Relaxed crystal structures

NiHf15O32 (P1), relaxed in r2SCAN:
{"group": "P1", "cell": {"a": 9.449, "b": 8.534, "c": 9.389, "alpha": 110.85, "beta": 114.01, "gamma": 107.97}, "sites": [["Ni", "1a", 0.1826, 0.3, 0.1375], ["Hf", "1a", 0.1669, 0.759, 0.6325], ["Hf", "1a", 0.6694, 0.2591, 0.6346], ["Hf", "1a", 0.6606, 0.758, 0.1343], ["Hf", "1a", 0.8387, 0.7437, 0.8734], ["Hf", "1a", 0.834, 0.2405, 0.3679], ["Hf", "1a", 0.3354, 0.7486, 0.3701], ["Hf", "1a", 0.332, 0.2424, 0.8646], ["Hf", "1a", 0.6232, 0.5056, 0.3436], ["Hf", "1a", 0.6291, 0.0092, 0.8464], ["Hf", "1a", 0.1292, 0.5125, 0.8438], ["Hf", "1a", 0.1193, 0.0051, 0.3312], ["Hf", "1a", 0.3731, 0.4885, 0.6452], ["Hf", "1a", 0.3688, 0.9961, 0.1593], ["Hf", "1a", 0.8738, 0.4912, 0.1589], ["Hf", "1a", 0.8804, 0.9968, 0.6708], ["O", "1a", 0.6311, 0.2855, 0.3941], ["O", "1a", 0.6321, 0.7861, 0.8931], ["O", "1a", 0.1381, 0.2983, 0.9145], ["O", "1a", 0.1307, 0.783, 0.3903], ["O", "1a", 0.3667, 0.7164, 0.6026], ["O", "1a", 0.3472, 0.2141, 0.103], ["O", "1a", 0.8555, 0.7067, 0.1017], ["O", "1a", 0.8738, 0.2131, 0.6076], ["O", "1a", 0.3939, 0.0389, 0.4101], ["O", "1a", 0.3886, 0.533, 0.8982], ["O", "1a", 0.9154, 0.0487, 0.9263], ["O", "1a", 0.889, 0.5408, 0.4076], ["O", "1a", 0.6154, 0.9629, 0.6014], ["O", "1a", 0.606, 0.4553, 0.0969], ["O", "1a", 0.1079, 0.922, 0.0929], ["O", "1a", 0.1118, 0.4639, 0.5932], ["O", "1a", 0.4038, 0.536, 0.3007], ["O", "1a", 0.4141, 0.045, 0.8055], ["O", "1a", 0.911, 0.5386, 0.7974], ["O", "1a", 0.908, 0.0388, 0.3008], ["O", "1a", 0.5882, 0.4559, 0.694], ["O", "1a", 0.5865, 0.9604, 0.1957], ["O", "1a", 0.0939, 0.4599, 0.1999], ["O", "1a", 0.0887, 0.9626, 0.6916], ["O", "1a", 0.2313, 0.2854, 0.3532], ["O", "1a", 0.2383, 0.793, 0.879], ["O", "1a", 0.7416, 0.2918, 0.8817], ["O", "1a", 0.7281, 0.7877, 0.3803], ["O", "1a", 0.76, 0.7124, 0.6239], ["O", "1a", 0.7629, 0.2121, 0.1229], ["O", "1a", 0.2723, 0.7097, 0.1232], ["O", "1a", 0.2617, 0.2114, 0.613]]}

NiHf15O32 (P1), relaxed in r2SCAN:
{"group": "P1", "cell": {"a": 7.285, "b": 7.379, "c": 11.838, "alpha": 86.12, "beta": 75.31, "gamma": 114.78}, "sites": [["Ni", "1a", 0.9469, 0.8071, 0.154], ["Hf", "1a", 0.4476, 0.0986, 0.3888], ["Hf", "1a", 0.946, 0.3501, 0.6388], ["Hf", "1a", 0.446, 0.5991, 0.8911], ["Hf", "1a", 0.0455, 0.1535, 0.8642], ["Hf", "1a", 0.5543, 0.9039, 0.6118], ["Hf", "1a", 0.0576, 0.6443, 0.3601], ["Hf", "1a", 0.5582, 0.4071, 0.1116], ["Hf", "1a", 0.489, 0.5805, 0.3659], ["Hf", "1a", 0.9881, 0.8268, 0.6199], ["Hf", "1a", 0.4826, 0.0806, 0.8714], ["Hf", "1a", 0.9886, 0.3166, 0.1171], ["Hf", "1a", 0.5106, 0.4226, 0.6321], ["Hf", "1a", 0.0101, 0.159, 0.3775], ["Hf", "1a", 0.5236, 0.9281, 0.1281], ["Hf", "1a", 0.0138, 0.6809, 0.8876], ["O", "1a", 0.9027, 0.5645, 0.0862], ["O", "1a", 0.3914, 0.8021, 0.3237], ["O", "1a", 0.8928, 0.0545, 0.5772], ["O", "1a", 0.3868, 0.3047, 0.8309], ["O", "1a", 0.6375, 0.7089, 0.1668], ["O", "1a", 0.1113, 0.94, 0.4192], ["O", "1a", 0.6064, 0.196, 0.6686], ["O", "1a", 0.1113, 0.4516, 0.9223], ["O", "1a", 0.1129, 0.9346, 0.9731], ["O", "1a", 0.6364, 0.1887, 0.2097], ["O", "1a", 0.139, 0.4328, 0.4564], ["O", "1a", 0.6339, 0.686, 0.7088], ["O", "1a", 0.8434, 0.0896, 0.0321], ["O", "1a", 0.3625, 0.3181, 0.2909], ["O", "1a", 0.8651, 0.5656, 0.5409], ["O", "1a", 0.3605, 0.8199, 0.7939], ["O", "1a", 0.8116, 0.6603, 0.3084], ["O", "1a", 0.3057, 0.9143, 0.5637], ["O", "1a", 0.7993, 0.1633, 0.8114], ["O", "1a", 0.3091, 0.4214, 0.067], ["O", "1a", 0.1887, 0.8276, 0.1868], ["O", "1a", 0.6936, 0.0789, 0.4341], ["O", "1a", 0.1945, 0.3385, 0.6853], ["O", "1a", 0.696, 0.5843, 0.937], ["O", "1a", 0.9748, 0.0512, 0.2183], ["O", "1a", 0.4882, 0.3336, 0.4731], ["O", "1a", 0.977, 0.5797, 0.7289], ["O", "1a", 0.477, 0.8304, 0.9769], ["O", "1a", 0.0249, 0.9253, 0.7749], ["O", "1a", 0.5264, 0.6741, 0.5204], ["O", "1a", 0.0157, 0.4052, 0.2746], ["O", "1a", 0.5135, 0.1731, 0.0257]]}

Hf15IO32 (P1), relaxed in r2SCAN:
{"group": "P1", "cell": {"a": 10.262, "b": 10.411, "c": 10.637, "alpha": 89.94, "beta": 99.19, "gamma": 90.04}, "sites": [["I", "1a", 0.1401, 0.0125, 0.0913], ["I", "1a", 0.6289, 0.524, 0.6567], ["Hf", "1a", 0.609, 0.0218, 0.1488], ["Hf", "1a", 0.1126, 0.5204, 0.1468], ["Hf", "1a", 0.1136, 0.0244, 0.645], ["Hf", "1a", 0.6149, 0.5185, 0.1472], ["Hf", "1a", 0.6101, 0.0233, 0.6457], ["Hf", "1a", 0.1119, 0.5228, 0.6434], ["Hf", "1a", 0.3878, 0.4815, 0.355], ["Hf", "1a", 0.8894, 0.4787, 0.353], ["Hf", "1a", 0.3856, 0.9844, 0.3606], ["Hf", "1a", 0.8889, 0.9807, 0.3494], ["Hf", "1a", 0.3863, 0.4798, 0.8536], ["Hf", "1a", 0.8978, 0.476, 0.8621], ["Hf", "1a", 0.386, 0.9822, 0.8522], ["Hf", "1a", 0.8822, 0.9769, 0.8513], ["Hf", "1a", 0.1117, 0.2259, 0.3914], ["Hf", "1a", 0.6113, 0.2304, 0.3959], ["Hf", "1a", 0.11, 0.7299, 0.3938], ["Hf", "1a", 0.6086, 0.7322, 0.3918], ["Hf", "1a", 0.1114, 0.2332, 0.8914], ["Hf", "1a", 0.613, 0.2289, 0.8979], ["Hf", "1a", 0.1109, 0.7282, 0.8934], ["Hf", "1a", 0.6042, 0.7376, 0.8981], ["Hf", "1a", 0.393, 0.2768, 0.1065], ["Hf", "1a", 0.8908, 0.2655, 0.1094], ["Hf", "1a", 0.3904, 0.7642, 0.1023], ["Hf", "1a", 0.8828, 0.769, 0.1085], ["Hf", "1a", 0.3859, 0.2742, 0.6015], ["Hf", "1a", 0.8908, 0.2646, 0.5983], ["Hf", "1a", 0.3864, 0.7723, 0.6014], ["Hf", "1a", 0.8941, 0.7762, 0.6033], ["O", "1a", 0.0296, 0.3733, 0.2587], ["O", "1a", 0.5274, 0.3722, 0.2595], ["O", "1a", 0.0087, 0.8563, 0.2666], ["O", "1a", 0.5241, 0.8695, 0.2606], ["O", "1a", 0.0217, 0.3712, 0.7597], ["O", "1a", 0.5266, 0.3714, 0.7631], ["O", "1a", 0.0263, 0.8729, 0.7598], ["O", "1a", 0.5242, 0.8762, 0.7605], ["O", "1a", 0.4715, 0.1322, 0.2402], ["O", "1a", 0.9562, 0.1395, 0.2524], ["O", "1a", 0.4772, 0.6282, 0.2361], ["O", "1a", 0.9713, 0.6215, 0.2361], ["O", "1a", 0.4742, 0.1319, 0.7397], ["O", "1a", 0.9752, 0.1289, 0.738], ["O", "1a", 0.4731, 0.6366, 0.744], ["O", "1a", 0.9735, 0.6294, 0.7385], ["O", "1a", 0.0272, 0.3777, 0.0098], ["O", "1a", 0.5266, 0.3807, 0.0103], ["O", "1a", 0.0076, 0.8618, 0.0016], ["O", "1a", 0.5237, 0.8785, 0.0102], ["O", "1a", 0.0237, 0.3817, 0.5106], ["O", "1a", 0.5212, 0.374, 0.5029], ["O", "1a", 0.0263, 0.8818, 0.5125], ["O", "1a", 0.5256, 0.8806, 0.5123], ["O", "1a", 0.4765, 0.1221, 0.4928], ["O", "1a", 0.9739, 0.1216, 0.4935], ["O", "1a", 0.4672, 0.6311, 0.4798], ["O", "1a", 0.9732, 0.6235, 0.4886], ["O", "1a", 0.4713, 0.1219, 0.9907], ["O", "1a", 0.9666, 0.1266, 0.98], ["O", "1a", 0.4707, 0.6215, 0.9891], ["O", "1a", 0.9739, 0.6164, 0.9888], ["O", "1a", 0.2233, 0.0875, 0.3441], ["O", "1a", 0.7093, 0.0799, 0.3291], ["O", "1a", 0.2139, 0.5858, 0.3261], ["O", "1a", 0.7165, 0.5857, 0.3274], ["O", "1a", 0.2183, 0.0909, 0.8246], ["O", "1a", 0.714, 0.0851, 0.8264], ["O", "1a", 0.2119, 0.5802, 0.8287], ["O", "1a", 0.7144, 0.5843, 0.8213], ["O", "1a", 0.2904, 0.4251, 0.1704], ["O", "1a", 0.7851, 0.4126, 0.1749], ["O", "1a", 0.2994, 0.9215, 0.1735], ["O", "1a", 0.7771, 0.9138, 0.1727], ["O", "1a", 0.286, 0.4205, 0.6728], ["O", "1a", 0.7862, 0.4228, 0.6732], ["O", "1a", 0.2854, 0.9199, 0.671], ["O", "1a", 0.7832, 0.9151, 0.6732], ["O", "1a", 0.2099, 0.1913, 0.089], ["O", "1a", 0.713, 0.1661, 0.0775], ["O", "1a", 0.2117, 0.6732, 0.0784], ["O", "1a", 0.7129, 0.6612, 0.0709], ["O", "1a", 0.2122, 0.1737, 0.5805], ["O", "1a", 0.716, 0.169, 0.5792], ["O", "1a", 0.2137, 0.6687, 0.5795], ["O", "1a", 0.7144, 0.6629, 0.5819], ["O", "1a", 0.2813, 0.3395, 0.4225], ["O", "1a", 0.7841, 0.3341, 0.4238], ["O", "1a", 0.2822, 0.8349, 0.4217], ["O", "1a", 0.7825, 0.8334, 0.4289], ["O", "1a", 0.2853, 0.335, 0.9222], ["O", "1a", 0.7833, 0.3378, 0.922], ["O", "1a", 0.2844, 0.8327, 0.9202], ["O", "1a", 0.7752, 0.8352, 0.9216]]}

PbHf15O32 (P1), relaxed in r2SCAN:
{"group": "P1", "cell": {"a": 9.501, "b": 8.529, "c": 9.501, "alpha": 110.9, "beta": 113.74, "gamma": 108.01}, "sites": [["Pb", "1a", 0.1632, 0.2613, 0.1316], ["Hf", "1a", 0.1664, 0.7578, 0.6323], ["Hf", "1a", 0.6671, 0.2578, 0.6335], ["Hf", "1a", 0.6652, 0.7583, 0.1321], ["Hf", "1a", 0.8324, 0.7393, 0.8664], ["Hf", "1a", 0.8328, 0.2423, 0.3672], ["Hf", "1a", 0.336, 0.7494, 0.3708], ["Hf", "1a", 0.3331, 0.2417, 0.8655], ["Hf", "1a", 0.6257, 0.5079, 0.3419], ["Hf", "1a", 0.6245, 0.0082, 0.8419], ["Hf", "1a", 0.1252, 0.5098, 0.8407], ["Hf", "1a", 0.1226, 0.0064, 0.341], ["Hf", "1a", 0.3758, 0.4939, 0.6604], ["Hf", "1a", 0.3742, 0.9918, 0.1589], ["Hf", "1a", 0.871, 0.4928, 0.1584], ["Hf", "1a", 0.8744, 0.9904, 0.6553], ["O", "1a", 0.6313, 0.2867, 0.3968], ["O", "1a", 0.6322, 0.787, 0.897], ["O", "1a", 0.1288, 0.2851, 0.8887], ["O", "1a", 0.1324, 0.7899, 0.3992], ["O", "1a", 0.3686, 0.7149, 0.6044], ["O", "1a", 0.3702, 0.2125, 0.1015], ["O", "1a", 0.8649, 0.7122, 0.1031], ["O", "1a", 0.8658, 0.2121, 0.6002], ["O", "1a", 0.3909, 0.0369, 0.4058], ["O", "1a", 0.39, 0.5378, 0.9045], ["O", "1a", 0.8851, 0.0301, 0.8989], ["O", "1a", 0.8889, 0.537, 0.4048], ["O", "1a", 0.6118, 0.9651, 0.5973], ["O", "1a", 0.6084, 0.4626, 0.0949], ["O", "1a", 0.1076, 0.9529, 0.0949], ["O", "1a", 0.11, 0.464, 0.5952], ["O", "1a", 0.4182, 0.5531, 0.3046], ["O", "1a", 0.4109, 0.0428, 0.7981], ["O", "1a", 0.9103, 0.5409, 0.7981], ["O", "1a", 0.9098, 0.0426, 0.2979], ["O", "1a", 0.5895, 0.4573, 0.7032], ["O", "1a", 0.5885, 0.958, 0.2009], ["O", "1a", 0.0901, 0.4704, 0.2104], ["O", "1a", 0.0893, 0.9574, 0.701], ["O", "1a", 0.2473, 0.2899, 0.3871], ["O", "1a", 0.2439, 0.7932, 0.8813], ["O", "1a", 0.7444, 0.2926, 0.8824], ["O", "1a", 0.7455, 0.7923, 0.3808], ["O", "1a", 0.7573, 0.7074, 0.6187], ["O", "1a", 0.7564, 0.2078, 0.1185], ["O", "1a", 0.2574, 0.7074, 0.1186], ["O", "1a", 0.2557, 0.2084, 0.6187]]}

Hf16O31Te (P1), relaxed in r2SCAN:
{"group": "P1", "cell": {"a": 9.762, "b": 8.581, "c": 9.443, "alpha": 109.83, "beta": 113.24, "gamma": 109.88}, "sites": [["Hf", "1a", 0.1632, 0.2613, 0.1316], ["Hf", "1a", 0.1882, 0.7741, 0.6569], ["Hf", "1a", 0.6803, 0.2726, 0.6458], ["Hf", "1a", 0.6821, 0.7658, 0.1428], ["Hf", "1a", 0.845, 0.7538, 0.8745], ["Hf", "1a", 0.8538, 0.2448, 0.3799], ["Hf", "1a", 0.3313, 0.7932, 0.4008], ["Hf", "1a", 0.3561, 0.2587, 0.8862], ["Hf", "1a", 0.6818, 0.5042, 0.3603], ["Hf", "1a", 0.6401, 0.0243, 0.8556], ["Hf", "1a", 0.1283, 0.5166, 0.8533], ["Hf", "1a", 0.1299, 0.0249, 0.3465], ["Hf", "1a", 0.3905, 0.5028, 0.6688], ["Hf", "1a", 0.3906, 1.0031, 0.1703], ["Hf", "1a", 0.8938, 0.5073, 0.1671], ["Hf", "1a", 0.9033, 0.9971, 0.6606], ["O", "1a", 0.654, 0.2866, 0.4091], ["O", "1a", 0.6457, 0.7961, 0.8996], ["O", "1a", 0.137, 0.2844, 0.8892], ["O", "1a", 0.1314, 0.8062, 0.4104], ["O", "1a", 0.3751, 0.7285, 0.6161], ["O", "1a", 0.3906, 0.2224, 0.1207], ["O", "1a", 0.8813, 0.7265, 0.1065], ["O", "1a", 0.8754, 0.2168, 0.6118], ["O", "1a", 0.3964, 0.0631, 0.4167], ["O", "1a", 0.4132, 0.5409, 0.9089], ["O", "1a", 0.8944, 0.0436, 0.9023], ["O", "1a", 0.9224, 0.543, 0.4237], ["O", "1a", 0.6051, 0.9907, 0.6111], ["O", "1a", 0.6405, 0.4678, 0.1057], ["O", "1a", 0.1165, 0.9815, 0.0988], ["O", "1a", 0.1265, 0.4711, 0.6154], ["Te", "1a", 0.4627, 0.6178, 0.2676], ["O", "1a", 0.4275, 0.0588, 0.8065], ["O", "1a", 0.9211, 0.5521, 0.798], ["O", "1a", 0.9217, 0.0576, 0.2891], ["O", "1a", 0.602, 0.4681, 0.7093], ["O", "1a", 0.6034, 0.9631, 0.2103], ["O", "1a", 0.1047, 0.473, 0.2205], ["O", "1a", 0.1196, 0.973, 0.7365], ["O", "1a", 0.2574, 0.3107, 0.3886], ["O", "1a", 0.2686, 0.8001, 0.8993], ["O", "1a", 0.773, 0.3134, 0.8993], ["O", "1a", 0.8323, 0.826, 0.4049], ["O", "1a", 0.7848, 0.7155, 0.6245], ["O", "1a", 0.7651, 0.2225, 0.1301], ["O", "1a", 0.2317, 0.7305, 0.1256], ["O", "1a", 0.263, 0.215, 0.6246]]}

PdHf11O24 (P1), relaxed in r2SCAN:
{"group": "P1", "cell": {"a": 7.308, "b": 7.391, "c": 9.407, "alpha": 84.61, "beta": 93.35, "gamma": 125.02}, "sites": [["Pd", "1a", 0.2727, 0.3146, 0.0229], ["Hf", "1a", 0.5678, 0.95, 0.3438], ["Hf", "1a", 0.9011, 0.6156, 0.673], ["Hf", "1a", 0.7736, 0.7245, 0.9878], ["Hf", "1a", 0.4316, 0.0505, 0.6588], ["Hf", "1a", 0.1007, 0.3852, 0.3264], ["Hf", "1a", 0.2556, 0.7568, 0.0342], ["Hf", "1a", 0.5997, 0.4265, 0.3694], ["Hf", "1a", 0.9249, 0.0845, 0.7074], ["Hf", "1a", 0.7441, 0.2381, 0.963], ["Hf", "1a", 0.4047, 0.5746, 0.6375], ["Hf", "1a", 0.0746, 0.917, 0.2921], ["O", "1a", 0.3032, 0.287, 0.2394], ["O", "1a", 0.625, 0.9447, 0.5795], ["O", "1a", 0.9592, 0.6109, 0.9131], ["O", "1a", 0.0427, 0.3766, 0.0898], ["O", "1a", 0.374, 0.0555, 0.4203], ["O", "1a", 0.7081, 0.7135, 0.7545], ["O", "1a", 0.1197, 0.9642, 0.0649], ["O", "1a", 0.4546, 0.6185, 0.4055], ["O", "1a", 0.789, 0.2863, 0.7363], ["O", "1a", 0.83, 0.0226, 0.9192], ["O", "1a", 0.5427, 0.3819, 0.5931], ["O", "1a", 0.2031, 0.7137, 0.2588], ["O", "1a", 0.4456, 0.636, 0.0106], ["O", "1a", 0.7834, 0.3039, 0.3467], ["O", "1a", 0.1127, 0.9672, 0.6794], ["O", "1a", 0.5611, 0.3696, 0.983], ["O", "1a", 0.2203, 0.6979, 0.6551], ["O", "1a", 0.8907, 0.0355, 0.3246], ["O", "1a", 0.2261, 0.3448, 0.8097], ["O", "1a", 0.5602, 0.0134, 0.1307], ["O", "1a", 0.8997, 0.6859, 0.4606], ["O", "1a", 0.772, 0.6548, 0.2017], ["O", "1a", 0.4308, 0.9829, 0.871], ["O", "1a", 0.1067, 0.3181, 0.5422]]}

PdHf15O32 (C2), relaxed in r2SCAN:
{"group": "I2", "cell": {"a": 9.768, "b": 11.439, "c": 10.438, "beta": 90.33}, "sites": [["Pd", "2a", 0, 0.0757, 0], ["Hf", "2a", 0, 0.5933, 0], ["Hf", "2b", 0, 0.0871, 0.5], ["Hf", "2b", 0, 0.5902, 0.5], ["Hf", "4c", 0.2445, 0.1603, 0.2463], ["Hf", "4c", 0.7522, 0.1608, 0.2487], ["Hf", "4c", 0.0007, 0.4139, 0.2491], ["Hf", "4c", 0.0008, 0.9098, 0.2505], ["Hf", "4c", 0.2447, 0.338, -0.002], ["Hf", "4c", 0.2523, 0.8382, -0.0008], ["O", "4c", 0.1306, 0.1944, 0.0818], ["O", "4c", 0.637, 0.1978, 0.0871], ["O", "4c", 0.1379, 0.6991, 0.0891], ["O", "4c", 0.1368, 0.1968, 0.5849], ["O", "4c", 0.1135, 0.0518, 0.3377], ["O", "4c", 0.6136, 0.0554, 0.3372], ["O", "4c", 0.1137, 0.5548, 0.337], ["O", "4c", 0.1077, 0.0558, 0.8371], ["O", "4c", 0.3579, 0.3039, 0.163], ["O", "4c", 0.8611, 0.3057, 0.1685], ["O", "4c", 0.3636, 0.8041, 0.1646], ["O", "4c", 0.3633, 0.303, 0.6629], ["O", "4c", 0.3866, 0.4503, 0.4158], ["O", "4c", 0.887, 0.4479, 0.4132], ["O", "4c", 0.3878, 0.9486, 0.4145], ["O", "4c", 0.3858, 0.446, 0.9108]]}
